Relaxed surfaces of Ca4Ba3ClBrH12 (P-6)

Miller indices refer to the conventional cell with roughly a = 10.0 Å, c = 3.9 Å. A slab's termination, or an adsorbate's site, needn't be the most stable one. Unless it was free, the lattice is the bulk crystal's, which may come from another functional.

A (10-10) slab (6 Ba, 2 Br, 8 Ca, 2 Cl and 24 H atoms), relaxed in r2SCAN with the first 19 atoms held:
42
Lattice="3.8966 0 0 0 10.0384 0 0 0 32.0551" pbc="T T F"
H 1.948 5.924 12.469
Ca 1.948 3.487 12.817
H 0 2.023 12.918
H 0 8.057 12.991
H 1.948 9.916 13.544
Ca 1.948 7.413 14.309
Cl 0 5.019 14.696
H 1.948 2.638 15.026
Ba 0 0.972 15.207
H 0 8.302 15.462
H 1.948 6.495 16.594
Ca 1.948 4.158 16.963
H 0 2.715 17.156
Br 1.948 0 17.594
Ba 0 7.485 17.946
H 0 4.977 18.18
H 1.948 3.569 19.513
Ba 0 1.581 19.629
H 1.948 6.592 19.725
H 1.948 1.319 8.022
Br 1.948 5.149 8.584
H 0 8.073 8.552
Ca 1.948 9.276 8.787
Ba 0 2.623 9.197
H 0 0.151 9.715
Ba 0 6.545 10.845
H 1.948 1.669 11.003
H 1.948 8.601 10.963
H 0 4.025 11.459
Ca 0 0.024 11.901
H 0 9.024 20.196
Ca 0 5.046 20.469
H 1.948 0.978 21.086
Ca 1.948 8.563 21.619
H 0 3.104 21.663
H 0 6.972 21.734
H 1.948 4.859 22.363
Ca 1.948 2.416 22.9
Cl 0 0.16 23.226
H 1.948 7.372 23.65
Ba 0 5.895 23.958
H 0 3.312 24.219

A (11-20) slab (9 Ba, 3 Br, 12 Ca, 3 Cl and 36 H atoms), relaxed in r2SCAN with the first 27 atoms held:
63
Lattice="3.8966 0 0 0 17.387 0 0 0 30.9797" pbc="T T F"
Ca 0 0 12.919
Br 1.948 5.796 12.919
Cl 0 11.591 12.919
H 1.948 1.746 13.041
H 0 15.075 12.961
Ca 1.948 13.858 13.781
H 0 8.366 13.898
H 1.948 16.408 14.37
Ca 1.948 9.712 14.451
H 0 3.663 14.656
H 0 1.193 14.9
H 0 14.051 15.223
H 1.948 11.921 15.3
Ca 1.948 2.51 15.545
Ba 0 6.148 15.472
H 0 9.813 15.915
H 1.948 7.927 16.366
Ba 0 16.524 16.357
H 1.948 4.795 16.462
H 1.948 0.671 17.033
Ba 0 12.102 16.967
Cl 0 2.898 17.938
Ca 0 8.694 17.938
Br 1.948 14.489 17.938
H 0 6.381 17.981
H 1.948 10.439 18.061
Ca 1.948 5.164 18.8
Cl 0 2.948 8.105
H 0 17.076 8.916
Ca 1.948 4.766 9.117
H 1.948 6.943 9.451
Ca 1.948 0.961 9.62
H 0 12.498 9.702
H 0 10.096 10.071
H 0 5.157 10.214
Ba 0 14.853 10.384
H 1.948 3.061 10.528
Ca 1.948 11.29 10.653
H 0 1.107 10.98
Ba 0 7.834 11.123
H 1.948 16.612 11.312
H 1.948 13.617 11.451
H 1.948 9.351 12.005
Ba 0 3.367 12.112
H 0 17.07 18.965
Ca 1.948 1.077 19.417
H 1.948 7.696 19.483
H 0 12.202 19.588
H 0 9.752 19.904
H 0 5.441 20.281
Ca 1.948 11.036 20.293
H 1.948 3.415 20.388
Ba 0 14.601 20.691
H 0 1.462 20.766
H 1.948 13.068 21.238
H 1.948 16.835 21.232
Ba 0 7.81 21.542
H 1.948 9.446 21.896
Ba 0 3.636 22.047
Ca 0 0.185 22.538
H 1.948 1.659 23.002
H 0 15.561 23.009
Br 1.948 5.884 23.407

A (21-30) slab (12 Ba, 4 Br, 16 Ca, 4 Cl and 48 H atoms), relaxed in r2SCAN with the first 38 atoms held:
84
Lattice="3.8966 0 0 0 26.5591 0 0 0 30.1909" pbc="T T F"
H 0 7.223 12.284
H 1.948 1.436 12.433
H 0 13.411 12.819
Cl 0 3.794 12.901
H 0 19.688 12.893
Ba 0 16.005 13.151
Ca 1.948 6.183 13.319
H 1.948 8.799 13.416
H 0 11.031 13.526
Ba 0 22.135 13.493
H 1.948 17.92 13.692
Ca 1.948 12.447 13.91
Br 1.948 24.662 13.997
H 1.948 14.864 14.379
H 0 0.812 14.472
H 0 6.645 14.699
Ca 1.948 2.238 14.761
H 1.948 20.708 14.882
Ca 0 18.971 15.092
H 1.948 4.568 15.177
Ba 0 9.288 15.345
H 0 16.708 15.57
H 1.948 10.922 15.719
H 0 22.896 16.105
H 0 2.614 16.179
Cl 0 13.28 16.187
Ba 0 25.49 16.437
Ca 1.948 15.668 16.605
H 1.948 18.284 16.701
Ba 0 5.061 16.779
H 0 20.516 16.812
H 1.948 0.847 16.978
Ca 1.948 21.932 17.196
Br 1.948 7.588 17.282
H 1.948 24.349 17.665
H 0 10.297 17.758
Ca 1.948 11.724 18.047
H 0 16.131 17.985
H 0 8.519 7.996
Ca 1.948 9.747 8.742
H 1.948 11.935 8.652
H 0 4.067 9.574
Cl 0 21.063 9.603
Ba 0 6.483 9.835
H 0 10.223 9.833
Ba 0 12.809 10.21
Ca 1.948 22.936 10.304
H 1.948 25.179 10.329
H 0 1.784 10.39
H 1.948 8.336 10.513
Br 1.948 15.311 10.509
Ca 1.948 3.028 10.74
H 1.948 5.494 11.086
H 0 17.977 11.308
H 0 23.571 11.346
H 1.948 11.187 11.518
Ca 1.948 19.2 11.639
Ba 0 26.286 11.827
Ca 0 9.472 11.92
H 1.948 21.519 12.009
H 1.948 3.502 18.127
Ca 0 1.811 18.281
H 1.948 14.17 18.525
Ba 0 18.818 18.741
H 1.948 20.328 18.749
H 0 26.212 18.913
H 0 12.323 19.289
H 0 5.496 19.371
Cl 0 22.934 19.411
Ca 1.948 24.978 19.827
Ba 0 8.105 20.003
H 1.948 1.13 20.117
H 0 3.125 20.12
H 1.948 10.386 20.101
Ba 0 14.746 20.079
Ca 1.948 4.456 20.261
H 1.948 6.642 20.831
Br 1.948 17.199 20.957
Ca 0 11.406 21.261
H 1.948 12.897 21.45
H 0 25.472 21.369
Ba 0 1.387 21.88
H 0 9.494 22.084
H 1.948 3.052 22.155

A (10-11) slab (9 Ba, 3 Br, 12 Ca, 3 Cl and 36 H atoms), relaxed in r2SCAN with the first 23 atoms held:
63
Lattice="10.0384 0 0 5.0192 9.5268 0 0 0 27.1945" pbc="T T F"
H 6.756 6.184 11.49
H 4.114 0.185 12.044
H 12.343 4.638 12.183
Ca 11.571 9.394 12.186
Ba 7.572 3.917 12.506
H 5.141 8.731 12.483
H 10.081 3.704 12.602
Ca 7.645 8.033 12.796
H 12.42 7.379 13.09
Ba 3.438 2.381 13.194
H 5.998 1.893 13.413
Ca 10.038 1.594 13.547
H 8.562 5.948 13.731
Ca 10.9 5.611 13.882
H 1.981 0.506 14.035
H 8.015 0.572 14.005
Br 5.019 5.035 14.14
Cl 10.038 8.476 14.733
H 11.489 3.284 14.925
Ba 14.086 8.01 14.942
H 8.466 3.091 15.011
H 6.756 7.778 15.046
H 4.114 1.778 15.6
H 7.414 4.834 7.881
H 13.237 9.383 8.271
H 9.277 8.009 8.371
Ba 7.757 2.425 8.669
H 10.477 2.007 9.024
Ca 11.61 7.875 8.967
H 5.384 7.379 9.269
H 12.128 5.641 9.369
Ca 7.586 6.476 9.385
Ba 3.503 0.731 9.535
H 5.995 0.371 9.799
H 8.699 4.303 10.125
Br 5.049 3.422 10.225
Ca 14.98 9.475 10.196
Ca 10.898 3.948 10.542
H 7.125 8.56 10.523
H 12.961 8.416 10.643
Cl 10.003 6.922 11.178
H 8.5 1.559 11.26
H 1.55 1.733 11.336
Ba 4.044 6.277 11.31
H 10.166 0.832 15.698
H 12.348 6.112 15.656
Ca 6.602 1.543 15.825
H 9.9 5.269 15.923
Ba 7.465 5.614 16.218
Ca 2.744 0.052 16.277
H 6.056 3.572 16.621
Ca 10.144 2.974 16.705
H 12.37 8.946 16.702
Ba 3.599 3.806 17.203
Ca 10.857 6.932 17.224
H 8.626 7.642 17.321
H 1.919 1.823 17.459
H 8.284 2.05 17.566
H 11.167 4.624 17.968
Br 4.936 6.967 18.022
Cl 5.166 1.048 18.297
Ba 13.01 9.501 19.024
H 11.654 7.549 19.123

A (0001) slab (18 Ba, 6 Br, 24 Ca, 6 Cl and 72 H atoms), relaxed in r2SCAN with the first 62 atoms held:
126
Lattice="10.0384 0 0 0 17.387 0 0 0 27.4897" pbc="T T F"
H 8.466 0.767 11.797
H 1.451 0.979 11.797
Br 5.019 2.898 11.797
Ca 0.861 3.529 11.797
H 8.562 3.898 11.797
H 2.381 5.466 11.797
Ca 7.645 6.183 11.797
H 5.141 6.948 11.797
Ca 1.532 7.675 11.797
H 9.133 8.023 11.797
H 3.446 9.46 11.797
H 6.47 9.672 11.797
Br 0 11.591 11.797
Ca 5.881 12.223 11.797
H 3.543 12.592 11.797
H 7.4 14.16 11.797
Ca 2.626 14.877 11.797
H 0.122 15.641 11.797
Ca 6.551 16.368 11.797
H 4.114 16.716 11.797
Ca 0 0 13.745
H 5.998 0.328 13.745
Ba 3.438 0.863 13.745
H 0.042 2.312 13.745
Ba 7.572 2.546 13.745
H 2.304 3.336 13.745
H 6.756 5.03 13.745
Ba 4.047 5.285 13.745
Cl 0 5.796 13.745
H 7 7.501 13.745
H 2.996 7.574 13.745
Ca 5.019 8.694 13.745
H 0.978 9.021 13.745
Ba 8.457 9.556 13.745
H 5.061 11.006 13.745
Ba 2.553 11.24 13.745
H 7.323 12.029 13.745
H 1.737 13.724 13.745
Ba 9.067 13.978 13.745
Cl 5.019 14.489 13.745
H 1.981 16.194 13.745
H 8.015 16.268 13.745
H 8.466 0.767 15.693
H 1.451 0.979 15.693
Br 5.019 2.898 15.693
Ca 0.861 3.529 15.693
H 8.562 3.898 15.693
H 2.381 5.466 15.693
Ca 7.645 6.183 15.693
H 5.141 6.948 15.693
Ca 1.532 7.675 15.693
H 9.133 8.023 15.693
H 3.446 9.46 15.693
H 6.47 9.672 15.693
Br 0 11.591 15.693
Ca 5.881 12.223 15.693
H 3.543 12.592 15.693
H 7.4 14.16 15.693
Ca 2.626 14.877 15.693
H 0.122 15.641 15.693
Ca 6.551 16.368 15.693
H 4.114 16.716 15.693
Br 4.951 2.924 7.507
H 1.883 5.359 7.659
H 8.961 7.811 7.676
H 8.639 4.291 7.764
Ca 1.092 7.368 8.116
H 9.154 1.409 8.198
Ca 0.631 3.108 8.178
Ca 7.477 6.154 8.249
H 5.321 7.081 8.284
H 1.505 1.113 8.358
H 0.95 9.559 8.895
H 5.208 10.524 9.522
Ba 3.599 0.664 9.62
Ba 7.435 2.479 9.644
Ba 3.895 5.104 9.57
Ba 2.812 11.599 9.639
H 2.76 7.596 9.723
Ba 8.365 9.726 9.707
Ba 9.063 14.093 9.813
H 2.205 3.265 9.878
Cl 4.84 14.181 9.854
H 6.634 5.081 9.954
Cl 9.959 5.927 10.017
H 7.139 7.603 9.984
H 7.512 12.051 10.038
H 1.825 16.216 9.958
H 8.238 16.34 9.965
Ca 0.06 0.259 10.061
H 9.912 2.523 10.133
H 1.515 13.611 10.059
H 6.04 0.398 10.164
Ca 5.008 8.443 10.199
H 1.021 9.092 17.325
Ca 10.027 17.136 17.291
H 6.534 4.917 17.431
Ca 5.079 8.953 17.428
H 4.893 11.217 17.357
H 2.493 3.358 17.451
H 6.844 7.523 17.531
H 3.219 7.647 17.525
H 1.614 13.774 17.536
Cl 4.94 14.62 17.473
H 2.12 16.296 17.506
Cl 9.859 5.488 17.636
H 7.224 11.958 17.611
Ba 4.043 5.4 17.677
Ba 3.346 1.032 17.782
Ba 2.416 11.172 17.846
H 7.779 16.289 17.767
Ba 7.832 2.905 17.85
Ba 8.618 9.358 17.869
Ba 8.914 13.797 17.919
H 0.188 1.831 17.967
H 5.969 0.866 18.595
H 6.525 9.806 19.132
Ca 2.458 14.847 19.24
H 0.302 15.774 19.205
H 4.135 10.102 19.292
Ca 5.65 11.802 19.311
Ca 6.111 16.062 19.374
H 3.619 12.984 19.726
H 6.903 14.052 19.831
H 3.941 16.505 19.814
Br 9.97 11.618 19.983
